Relaxed surfaces of CrB4 (Pnnm)

Miller indices refer to the conventional cell with roughly a = 4.7 Å, b = 5.4 Å, c = 2.8 Å. A slab's termination, or an adsorbate's site, needn't be the most stable one. Unless it was free, the lattice is the bulk crystal's, which may come from another functional.

A (101) slab with H added as an adsorbate (24 B, 6 Cr and 1 H atoms), relaxed in RPBE with the first 16 atoms held:
31
Lattice="5.4944 0 0 0 5.5473 0 0 0 20.2852" pbc="T T F"
B 1.795 2.457 6.003
B 0.952 5.231 6.003
B 3.413 2.211 6.2
B 4.829 4.985 6.2
Cr 0.006 1.486 6.515
Cr 2.742 4.26 6.515
B 2.021 0.829 6.749
B 0.726 3.602 6.749
B 3.721 0.583 6.906
B 4.52 3.357 6.906
B 0.985 1.114 8.35
B 1.763 3.888 8.35
B 4.76 0.868 8.501
B 3.482 3.642 8.501
Cr 2.747 0.192 8.893
Cr 0 2.965 8.893
B 2.016 2.298 9.287
B 0.739 5.063 9.281
B 3.73 2.047 9.426
B 4.511 4.818 9.449
B 4.747 2.34 10.943
B 0.982 2.594 10.874
B 1.767 5.33 10.88
B 3.453 5.09 11.01
Cr 2.743 1.655 11.258
Cr 5.474 4.453 11.321
B 0.654 0.967 11.529
B 2.107 3.723 11.607
B 4.52 0.725 11.725
B 3.744 3.466 11.932
H 4.516 3.826 12.884

A (101) slab with H added as an adsorbate (24 B, 6 Cr and 1 H atoms), relaxed in RPBE with the first 16 atoms held:
31
Lattice="5.4944 0 0 0 5.5473 0 0 0 20.2852" pbc="T T F"
B 1.795 2.457 6.003
B 0.952 5.231 6.003
B 3.413 2.211 6.2
B 4.829 4.985 6.2
Cr 0.006 1.486 6.515
Cr 2.742 4.26 6.515
B 2.021 0.829 6.749
B 0.726 3.602 6.749
B 3.721 0.583 6.906
B 4.52 3.357 6.906
B 0.985 1.114 8.35
B 1.763 3.888 8.35
B 4.76 0.868 8.501
B 3.482 3.642 8.501
Cr 2.747 0.192 8.893
Cr 0 2.965 8.893
B 2.012 2.28 9.292
B 0.733 5.065 9.285
B 3.737 2.043 9.427
B 4.513 4.821 9.44
B 0.966 2.557 10.818
B 1.759 5.358 10.818
B 3.479 5.113 11.034
B 4.771 2.334 11.052
Cr 2.747 1.672 11.317
Cr 0.005 4.412 11.265
B 2.061 3.732 11.545
B 3.687 3.489 11.742
B 4.573 0.704 11.768
B 0.756 0.929 11.781
H 1.453 1.229 12.804

A (121) slab (48 B and 12 Cr atoms), relaxed in r2SCAN:
60
Lattice="5.4991 0 0 -2.5528 7.3053 0 0 0 24.9032" pbc="T T F"
B 0.41 0.644 7.448
B 0.667 2.274 7.471
B 2.057 1.344 7.657
B 0.305 5.409 7.895
Cr 4.087 2.201 7.95
B 0.162 3.75 7.957
Cr 2.731 6.057 7.981
B -0.669 6.93 8.065
B 1.995 2.771 8.611
B 3.153 4.075 8.641
B 4.692 0.495 9.035
B 0.928 6.5 8.969
B -0.831 3.635 9.512
B -1.83 6.972 9.508
Cr 1.236 4.493 9.719
Cr 2.524 0.817 9.767
B 3.355 5.244 9.891
B 4.394 1.902 9.97
B 1.632 2.489 10.435
B 0.467 1.059 10.529
B -0.563 4.824 10.794
B 0.624 6.236 10.777
B 2.18 5.393 11.283
B 3.201 2.043 11.353
Cr -0.196 2.839 11.54
Cr -1.467 6.48 11.557
B 1.879 3.65 11.709
B 2.914 0.298 11.801
B 0.179 0.848 12.305
B 1.935 6.763 12.326
B 3.454 3.207 12.598
B -0.856 4.597 12.578
B 0.719 3.756 13.102
B 1.753 0.405 13.194
Cr 2.546 4.88 13.346
Cr 3.828 1.215 13.363
B 0.431 2.012 13.55
B -1.1 5.967 13.62
B 0.456 5.124 14.126
B 1.643 6.536 14.109
B 3.165 2.996 14.374
B 2 1.565 14.469
B 4.738 2.153 14.934
B 3.224 6.116 15.012
Cr 1.108 3.237 15.136
Cr -0.157 6.867 15.184
B 4.463 0.42 15.391
B 2.909 4.388 15.395
B -1.06 3.56 15.868
B 0.152 4.86 15.934
B 1.637 1.284 16.292
B -2.074 7.285 16.262
B 1.748 4.43 16.838
B 3.471 0.304 16.946
Cr -1.651 5.303 16.922
Cr -0.454 1.854 16.953
B 0.774 5.951 17.008
B 1.575 2.711 17.246
B 2.965 1.78 17.432
B 3.222 3.411 17.455

A (110) slab (24 B and 6 Cr atoms), relaxed in r2SCAN with the first 10 atoms held:
30
Lattice="2.8463 0 0 0 7.196 0 0 0 24.0718" pbc="T T F"
B 1.423 3.177 10.7
B 0 7.169 10.749
B 0 2.061 10.973
B 1.423 6.053 11.022
B 1.423 4.575 11.911
B 0 0.968 12.307
Cr 1.423 2.555 12.641
Cr 0 6.153 12.641
B 0 4.142 12.975
B 1.423 0.536 13.372
B 1.423 0.029 7.196
B 0 4.157 7.273
B 0 6.117 7.402
B 1.423 3.108 7.459
B 1.423 1.469 8.21
B 0 5.088 8.752
Cr 0 3.05 9.055
Cr 1.423 6.654 9.095
B 0 1.056 9.395
B 1.423 4.64 9.805
B 0 3.031 14.288
B 1.423 6.241 14.267
B 0 5.113 14.539
B 1.423 1.981 14.606
B 1.423 0.485 15.462
B 0 4.149 16.127
Cr 0 2.025 16.175
Cr 1.423 5.649 16.158
B 0 7.173 16.314
B 1.423 3.484 16.601

A (210) slab (80 B and 20 Cr atoms), relaxed in r2SCAN:
100
Lattice="2.8463 0 0 0 23.7246 0 0 0 25.0781" pbc="T T F"
Cr 0 23.713 7.211
B 0 1.878 7.631
B 1.423 7.598 7.916
B 0 8.537 7.931
B 0 13.798 7.898
B 1.423 19.435 7.902
B 0 20.379 7.949
Cr 1.423 3.36 8.239
Cr 1.423 15.243 8.218
B 1.423 13.029 8.337
B 1.423 1.167 8.356
B 1.423 5.556 8.376
B 1.423 17.457 8.35
B 0 10.217 8.619
B 1.423 11.341 8.58
B 0 22.115 8.633
B 1.423 23.173 8.612
B 0 4.764 8.773
B 0 16.673 8.821
Cr 0 6.837 9.224
Cr 0 18.721 9.236
B 0 8.889 9.657
B 0 20.767 9.671
B 1.423 2.229 9.866
B 0 3.382 9.934
B 1.423 14.109 9.87
B 0 15.267 9.917
B 1.423 12.414 10.237
B 1.423 0.553 10.278
Cr 1.423 10.279 10.368
Cr 1.423 22.139 10.446
B 1.423 8.136 10.508
B 1.423 20.016 10.528
B 0 5.344 10.836
B 0 17.237 10.827
B 1.423 6.454 10.879
B 1.423 18.337 10.892
B 0 11.708 11.135
B 0 23.563 11.156
Cr 0 13.734 11.431
Cr 0 1.851 11.473
B 0 3.875 11.698
B 0 15.752 11.694
B 1.423 9.149 12.079
B 0 10.289 12.125
B 1.423 21.003 12.107
B 0 22.146 12.16
Cr 1.423 5.299 12.539
B 1.423 7.449 12.453
Cr 1.423 17.161 12.539
B 1.423 19.305 12.475
B 1.423 3.148 12.625
B 1.423 15.016 12.603
B 0 12.176 12.918
B 0 0.308 12.953
B 1.423 1.448 13
B 1.423 13.318 12.971
B 0 6.722 13.38
B 0 18.57 13.384
Cr 0 8.746 13.605
Cr 0 20.588 13.647
B 0 10.759 13.922
B 0 22.614 13.943
B 1.423 4.143 14.199
B 0 5.253 14.242
B 1.423 15.985 14.186
B 0 17.084 14.251
B 1.423 14.306 14.55
B 1.423 2.461 14.57
Cr 1.423 12.183 14.632
Cr 1.423 0.318 14.71
B 1.423 10.044 14.801
B 1.423 21.908 14.841
B 0 7.215 15.145
B 1.423 8.368 15.212
B 0 19.055 15.161
B 1.423 20.213 15.208
B 0 1.708 15.421
B 0 13.555 15.407
Cr 0 15.6 15.842
Cr 0 3.761 15.854
B 0 5.833 16.305
B 0 17.649 16.257
B 0 12.207 16.445
B 0 0.38 16.459
B 1.423 11.148 16.467
B 1.423 22.981 16.498
B 1.423 5.041 16.702
B 1.423 9.43 16.722
B 1.423 16.865 16.728
B 1.423 21.293 16.741
Cr 1.423 7.237 16.839
Cr 1.423 19.079 16.86
B 0 2.06 17.147
B 0 13.942 17.13
B 1.423 2.999 17.162
B 1.423 14.886 17.177
B 0 20.523 17.18
B 0 8.719 17.447
Cr 0 10.608 17.868

A (010) slab (48 B and 12 Cr atoms), relaxed in r2SCAN:
60
Lattice="5.4991 0 0 2.5528 4.8707 0 0 0 29.8562" pbc="T T F"
B 2.973 2.409 7.11
B 7.529 3.967 7.11
B 5.462 0.612 7.477
B 4.542 2.135 7.477
Cr 2.997 0.16 8.021
Cr 6.728 2.417 8.114
B 3.333 2.038 8.895
B 7.369 4.457 8.895
B 0.894 0.539 8.99
B 4.909 2.993 8.99
B 3.644 0.552 9.858
B 2.141 2.969 9.869
B 4.62 4.469 9.956
B 6.092 2.032 10.071
Cr 0.043 0.009 10.834
Cr 4.044 2.485 10.833
B 3.483 0.455 11.574
B 1.983 2.874 11.579
B 4.463 4.374 11.736
B 5.905 1.92 11.78
B 3.169 1.933 12.581
B 7.2 4.361 12.581
B 0.721 0.438 12.79
B 4.739 2.887 12.789
Cr 2.791 0.036 13.535
Cr 1.314 2.469 13.543
B 3.379 2.057 14.287
B 7.41 4.491 14.288
B 0.925 0.567 14.501
B 4.946 3.006 14.498
B 3.674 0.567 15.303
B 2.196 3.006 15.306
B 6.129 2.057 15.517
B 4.66 4.491 15.516
Cr 0.041 0.036 16.27
Cr 4.064 2.469 16.261
B 3.47 0.438 17.014
B 1.989 2.887 17.016
B 5.918 1.933 17.223
B 4.45 4.361 17.223
B 3.156 1.92 18.024
B 7.212 4.374 18.069
B 0.733 0.455 18.23
B 4.732 2.874 18.226
Cr 2.792 0.009 18.971
Cr 6.794 2.485 18.971
B 3.342 2.032 19.733
B 7.37 4.469 19.848
B 0.895 0.552 19.946
B 4.891 2.969 19.935
B 3.644 0.539 20.814
B 2.16 2.993 20.814
B 6.082 2.038 20.909
B 4.619 4.457 20.909
Cr 3.978 2.417 21.69
Cr 0.247 0.16 21.784
B 2.712 0.612 22.327
B 1.792 2.135 22.327
B 5.723 2.409 22.694
B 4.779 3.967 22.695

A (210) slab (40 B and 10 Cr atoms), relaxed in r2SCAN with the first 19 atoms held:
50
Lattice="2.8463 0 0 0 11.8623 0 0 0 24.7935" pbc="T T F"
Cr 1.423 10.296 10.379
B 1.423 8.151 10.47
B 0 5.328 10.8
B 1.423 6.474 10.874
B 0 11.71 11.175
Cr 0 1.866 11.459
B 0 3.885 11.744
B 1.423 9.12 12.044
B 0 10.267 12.119
B 1.423 7.444 12.448
Cr 1.423 5.299 12.539
B 1.423 3.153 12.63
B 0 0.33 12.959
B 1.423 1.477 13.034
B 0 6.712 13.334
Cr 0 8.731 13.619
B 0 10.749 13.904
B 1.423 4.123 14.204
B 0 5.269 14.278
Cr 0 0.037 7.178
B 0 1.918 7.625
B 1.423 7.573 7.876
B 0 8.517 7.904
Cr 1.423 3.392 8.234
B 1.423 1.202 8.345
B 1.423 5.58 8.346
B 0 10.271 8.584
B 1.423 11.338 8.573
B 0 4.794 8.808
Cr 0 6.862 9.217
B 0 8.917 9.62
B 1.423 2.251 9.864
B 0 3.41 9.941
B 1.423 0.569 10.263
B 1.423 2.453 14.592
Cr 1.423 0.317 14.704
B 1.423 10.042 14.811
B 0 7.184 15.131
B 1.423 8.346 15.178
B 0 1.699 15.431
Cr 0 3.749 15.86
B 0 5.796 16.252
B 0 0.369 16.456
B 1.423 11.107 16.484
B 1.423 5.019 16.73
B 1.423 9.427 16.714
Cr 1.423 7.226 16.84
B 0 2.054 17.153
B 1.423 3.006 17.18
B 0 8.667 17.154

A (320) slab (64 B and 16 Cr atoms), relaxed in r2SCAN with the first 30 atoms held:
80
Lattice="2.8463 0 0 0 18.8507 0 0 0 25.4079" pbc="T T F"
Cr 1.423 8.231 10.845
B 0 1.335 11.217
B 1.423 6.11 11.181
B 1.423 0.187 11.275
B 0 9.727 11.473
Cr 0 11.764 11.524
B 0 13.802 11.576
B 0 3.343 11.832
B 1.423 4.491 11.774
B 1.423 17.419 11.868
Cr 1.423 15.298 12.204
B 1.423 13.177 12.54
B 1.423 7.254 12.634
B 0 8.401 12.576
B 0 16.793 12.832
B 0 2.018 12.935
Cr 0 18.831 12.883
B 1.423 11.557 13.133
B 1.423 5.634 13.227
B 0 10.41 13.191
Cr 1.423 3.513 13.563
B 1.423 1.392 13.899
B 0 15.468 13.935
B 1.423 14.32 13.993
B 0 5.009 14.191
Cr 0 7.047 14.242
B 0 9.084 14.294
B 0 17.476 14.55
B 1.423 18.624 14.492
B 1.423 12.701 14.586
B 0 18.022 7.245
B 1.423 17.089 7.333
Cr 0 9.44 7.478
B 0 11.365 7.716
B 0 0.969 7.759
B 1.423 2.089 7.769
B 1.423 15.093 8.032
Cr 1.423 12.901 8.147
B 1.423 10.731 8.504
B 0 14.355 8.533
B 1.423 5.028 8.58
B 0 6.078 8.591
Cr 0 16.471 8.718
B 1.423 9.031 8.92
B 0 18.561 8.916
B 1.423 3.293 9.036
B 0 7.965 9.048
Cr 1.423 1.143 9.503
B 0 13.118 9.841
B 1.423 17.881 9.842
B 1.423 11.952 9.894
B 0 2.665 10.114
Cr 0 4.68 10.133
B 0 6.739 10.223
B 1.423 16.249 10.409
B 1.423 10.331 10.482
B 0 15.139 10.497
Cr 1.423 10.596 14.924
B 0 3.672 15.273
B 1.423 8.486 15.276
B 1.423 2.587 15.388
B 0 12.045 15.494
Cr 0 14.132 15.686
B 1.423 6.845 15.828
B 0 16.221 15.834
B 1.423 0.954 15.948
B 0 5.681 15.914
Cr 1.423 17.682 16.248
B 1.423 15.493 16.373
B 0 0.304 16.698
B 0 10.84 16.662
B 1.423 9.732 16.819
Cr 0 2.341 16.938
B 1.423 13.52 17.072
B 1.423 8.097 17.229
B 0 12.587 17.167
B 0 4.441 17.285
B 1.423 3.71 17.635
Cr 1.423 5.93 17.601
B 0 7.398 17.743

A (131) slab (56 B and 14 Cr atoms), relaxed in r2SCAN with the first 27 atoms held:
70
Lattice="5.4991 0 0 -1.0796 9.1117 0 0 0 24.0781" pbc="T T F"
B 0.909 1.773 10.439
B 3.603 8.039 10.441
B 3.314 6.234 10.51
B 2.093 3.144 10.694
Cr 0.197 8.786 10.778
B -0.62 5.316 10.863
B 3.658 2.226 11.046
B 3.369 0.421 11.115
B 0.565 6.687 11.117
Cr 0 3.253 11.506
B 2.13 6.086 11.896
B 3.855 8.932 11.894
B 1.841 4.281 11.965
B 0.62 1.191 12.149
Cr 4.223 6.833 12.233
B 3.406 3.363 12.318
B 2.185 0.273 12.502
B 4.591 4.734 12.572
B 0.816 7.58 12.571
Cr 4.026 1.301 12.961
B 2.382 6.979 13.349
B 0.368 2.328 13.42
B 0.657 4.133 13.351
B 3.566 8.35 13.604
Cr 2.75 4.88 13.689
B 1.933 1.41 13.773
B -0.368 7.432 13.957
Cr -1.048 9.085 7.244
B 1.774 1.097 7.533
B 4.837 5.48 7.694
B 1.664 2.788 7.75
B 3.418 0.165 7.935
Cr 4.257 3.52 7.93
B -0.432 7.127 7.892
B 0.967 6.126 8.137
B 0.78 4.351 8.18
B 4.587 1.441 8.257
Cr 2.965 7.107 8.569
B 2.404 3.754 8.938
B 0.655 0.895 8.976
B -0.722 8.252 9.071
Cr 2.714 1.648 9.318
B 3.595 5.069 9.25
B 0.888 7.281 9.409
B -0.36 4.151 9.599
B 2.058 8.635 9.606
B 4.827 2.387 9.674
Cr 1.468 5.223 10.063
B 3.085 2.767 13.984
B -0.64 5.655 14.032
Cr 1.469 8.477 14.397
B 4.654 2.188 14.78
B 4.369 0.421 14.862
B 0.913 5.044 14.86
Cr 1.25 2.967 15.122
B 2.082 6.38 15.08
B -0.682 8.625 15.17
B 3.467 3.595 15.379
B 1.654 0.784 15.528
B 3.8 5.326 15.46
Cr -0.031 6.61 15.898
B 3.22 0.186 16.29
B 4.762 3.042 16.305
B 1.974 7.534 16.34
B 0.461 4.477 16.409
B 3.397 6.633 16.36
Cr 5.324 1.079 16.531
B 3.586 8.216 16.738
B 1.803 1.772 16.821
B 0.701 2.977 17.156

A (310) slab (56 B and 14 Cr atoms), relaxed in r2SCAN:
70
Lattice="2.8463 0 0 0 16.998 0 0 0 25.2595" pbc="T T F"
B 0 13.612 7.618
B 1.423 12.791 7.931
B 1.423 11.082 7.956
B 0 10.079 8.064
Cr 1.423 14.997 8.11
Cr 0 6.511 8.158
B 1.423 2.222 8.336
B 1.423 0.178 8.524
B 0 3.152 8.492
B 0 8.413 8.632
B 0 16.34 8.891
B 0 4.769 9.4
B 1.423 7.596 9.386
B 1.423 5.841 9.509
Cr 0 1.323 9.555
Cr 1.423 9.762 9.591
B 1.423 13.65 9.597
B 1.423 11.917 9.753
B 0 14.794 9.79
B 0 3.298 10.254
B 0 11.082 10.525
B 0 16.634 10.944
B 1.423 2.439 11.003
B 1.423 8.39 11.098
Cr 0 13.07 11.094
B 1.423 0.724 11.151
Cr 1.423 4.557 11.194
B 1.423 6.691 11.301
B 0 9.535 11.33
B 0 15.043 11.612
B 0 5.879 12.099
B 0 11.334 12.367
B 1.423 14.195 12.414
Cr 0 7.837 12.63
B 1.423 12.459 12.564
Cr 1.423 16.336 12.63
B 1.423 3.215 12.696
B 1.423 1.479 12.845
B 0 4.339 12.892
B 0 9.795 13.16
B 0 0.631 13.647
B 0 6.139 13.93
B 1.423 8.983 13.958
Cr 1.423 11.117 14.066
B 1.423 14.95 14.109
Cr 0 2.603 14.165
B 1.423 7.283 14.162
B 1.423 13.234 14.257
B 0 16.038 14.315
B 0 4.591 14.734
B 0 12.375 15.005
B 0 0.88 15.469
B 1.423 3.756 15.506
B 1.423 2.024 15.663
Cr 1.423 5.911 15.668
Cr 0 14.351 15.705
B 1.423 9.833 15.75
B 1.423 8.077 15.873
B 0 10.904 15.859
B 0 16.331 16.369
B 0 7.26 16.628
B 1.423 15.496 16.736
B 0 12.521 16.768
B 1.423 13.452 16.924
Cr 1.423 0.677 17.149
Cr 0 9.163 17.101
B 0 5.595 17.196
B 1.423 2.883 17.329
B 1.423 4.592 17.304
B 0 2.061 17.641

A (231) slab (64 B and 16 Cr atoms), relaxed in r2SCAN with the first 32 atoms held:
80
Lattice="7.3854 0 0 -0.8039 7.6966 0 0 0 24.6669" pbc="T T F"
Cr 5.593 2.573 10.462
Cr 5.192 6.421 10.462
B 3.085 7.151 10.746
B 1.293 1.007 11.016
B 1.078 4.507 10.988
B 5.319 0.534 11.113
B 3.674 3.33 11.094
B 0.315 2.857 11.192
B -0.275 7.054 11.219
B 5.104 4.41 11.461
Cr 3.4 1.291 11.745
Cr 2.998 5.14 11.745
B 0.891 5.869 12.029
B 6.27 3.225 12.271
B 5.681 7.422 12.298
B 1.48 2.049 12.377
B 2.321 6.949 12.396
B 5.506 1.576 12.474
B 4.917 5.772 12.502
B 2.911 3.128 12.744
Cr 1.206 0.01 13.028
Cr 0.804 3.858 13.028
B 6.083 4.588 13.312
B 4.076 1.944 13.554
B 3.487 6.14 13.581
B 6.672 0.767 13.66
B 0.127 5.667 13.679
B 3.312 0.294 13.757
B 2.723 4.491 13.785
B 0.717 1.847 14.027
Cr 5.995 2.576 14.311
Cr 5.593 6.425 14.311
B 1.04 0.568 7.197
B -0.174 3.325 7.345
B -0.038 4.955 7.293
B -0.348 6.698 7.359
B 3.674 6.764 7.708
B 5.059 0.591 7.932
Cr 2.998 1.094 7.938
B 0.903 2.062 8.026
Cr 2.545 5.085 7.972
B 5.405 7.044 8.317
B 5.686 3.695 8.416
B 4.898 2.113 8.511
B 2.356 3.022 8.551
B 4.689 5.391 8.599
B 0.709 5.87 8.573
B 2.146 6.91 8.978
Cr 0.752 0.001 9.209
Cr 0.384 3.851 9.233
B 6.107 0.767 9.447
B 3.499 2.26 9.708
B 3.283 5.719 9.726
B 0.139 1.828 9.806
B 5.858 4.631 9.809
B 2.723 0.629 9.931
B 2.505 4.104 9.891
B -0.089 5.689 10.201
B 3.894 3.313 14.612
B 1.864 0.672 14.842
B 1.282 4.87 14.876
B 0.519 3.245 15.036
B 5.288 4.362 14.968
B 3.694 7.18 14.991
B 0.28 6.727 15.082
B 5.866 0.536 15.326
Cr 3.789 1.32 15.607
Cr 3.35 5.16 15.569
B 1.678 2.072 15.818
B 3.029 3.174 16.154
B 6.5 3.56 16.161
B 5.78 5.266 16.243
B 1.469 5.896 16.293
B 6.315 6.842 16.308
B 2.612 7.108 16.322
B 5.813 1.909 16.373
Cr 1.537 0.224 16.799
B 6.862 0.675 16.823
Cr 1.211 3.887 16.784
B 0.1 2.169 17.052

A (211) slab (48 B and 12 Cr atoms), relaxed in r2SCAN with the first 23 atoms held:
60
Lattice="6.1437 0 0 -2.6373 6.8985 0 0 0 24.4715" pbc="T T F"
B 5.284 0.636 10.45
B 0.658 3.794 10.581
B 3.73 3.638 10.748
B 2.164 4.571 10.903
B 2.212 0.078 11.047
Cr 2.188 2.324 10.975
Cr -2.203 5.774 10.975
B 0.646 1.011 11.202
B 3.718 0.855 11.369
B -0.908 4.013 11.5
B 3.965 2.48 12.17
B -0.661 5.639 12.301
B 2.411 5.483 12.469
B 0.845 6.415 12.623
Cr 5.26 0.72 12.695
Cr 0.869 4.169 12.695
B 0.893 1.923 12.768
B -0.673 2.855 12.922
B 2.399 2.699 13.09
B -2.227 5.858 13.221
B 2.647 4.325 13.891
B 0.658 0.585 14.022
B 3.73 0.429 14.189
B 0.619 6.664 7.301
B 0.229 0.014 7.439
B 4.853 0.692 7.535
Cr 0.378 2.129 7.632
Cr 2.188 5.532 7.633
B 2.155 3.403 7.731
B 0.629 4.257 7.809
B 1.78 0.372 7.927
B 3.637 4.071 7.96
B -2.105 5.626 8.63
B 1.969 1.96 8.793
B 5.021 1.825 8.927
Cr 3.506 0.483 9.247
B 3.49 2.722 9.183
Cr -0.874 3.926 9.232
B 0.899 5.145 9.352
B -0.671 6.057 9.474
B 2.419 5.925 9.65
B 0.402 2.151 9.783
B 2.144 1.372 14.307
Cr 3.936 2.563 14.404
Cr -0.44 6.02 14.427
B -0.436 3.758 14.515
B 4.166 4.686 14.708
B 1.093 4.549 14.849
B 5.227 0.866 14.959
B 1.285 6.145 15.702
B -0.714 2.422 15.9
B 0.806 3.126 15.869
B 2.34 2.38 15.963
Cr 2.668 4.408 16.042
Cr 0.893 0.951 16.064
B -1.765 5.712 16.211
B 2.878 6.455 16.156
B -0.278 6.473 16.537
B 3.874 2.463 16.608
B 2.93 1.079 16.856

A (011) slab (40 B and 10 Cr atoms), relaxed in r2SCAN with the first 16 atoms held:
50
Lattice="4.7052 0 0 0 6.1437 0 0 0 26.0859" pbc="T T F"
B 3.938 1.729 11.256
B 3.12 4.801 11.256
B 1.062 1.964 11.379
B 1.291 5.036 11.379
Cr 2.353 0.435 12.185
Cr 0 3.506 12.185
B 3.415 1.977 12.991
B 3.643 5.048 12.991
B 1.585 2.212 13.114
B 0.768 5.284 13.114
B 3.938 0.41 13.778
B 3.12 3.482 13.778
B 1.062 0.646 13.901
B 1.291 3.718 13.901
Cr 0 2.188 14.707
Cr 2.353 5.26 14.707
Cr 2.336 2.981 7.272
Cr 0.016 6.053 7.272
B 3.679 1.523 7.915
B 3.379 4.595 7.915
B 0.724 1.767 8.066
B 1.628 4.839 8.066
B 3.923 3.046 8.717
B 3.135 6.118 8.717
B 1.294 0.209 8.823
B 1.059 3.281 8.823
Cr 2.355 1.746 9.698
Cr 4.703 4.818 9.698
B 3.648 0.223 10.454
B 3.41 3.295 10.454
B 0.769 0.458 10.577
B 1.584 3.53 10.577
B 3.429 0.653 15.501
B 3.629 3.725 15.501
B 1.591 0.907 15.631
B 0.762 3.978 15.631
B 3.092 2.162 16.277
B 3.966 5.234 16.277
B 1.266 2.414 16.429
B 1.087 5.485 16.429
Cr 0.009 0.89 17.206
Cr 2.344 3.961 17.206
B 3.439 2.272 18.063
B 3.618 5.344 18.063
B 0.68 2.696 18.286
B 1.673 5.768 18.286
B 3.073 0.692 18.562
B 3.984 3.764 18.562
B 1.548 1.302 18.674
B 0.805 4.373 18.674
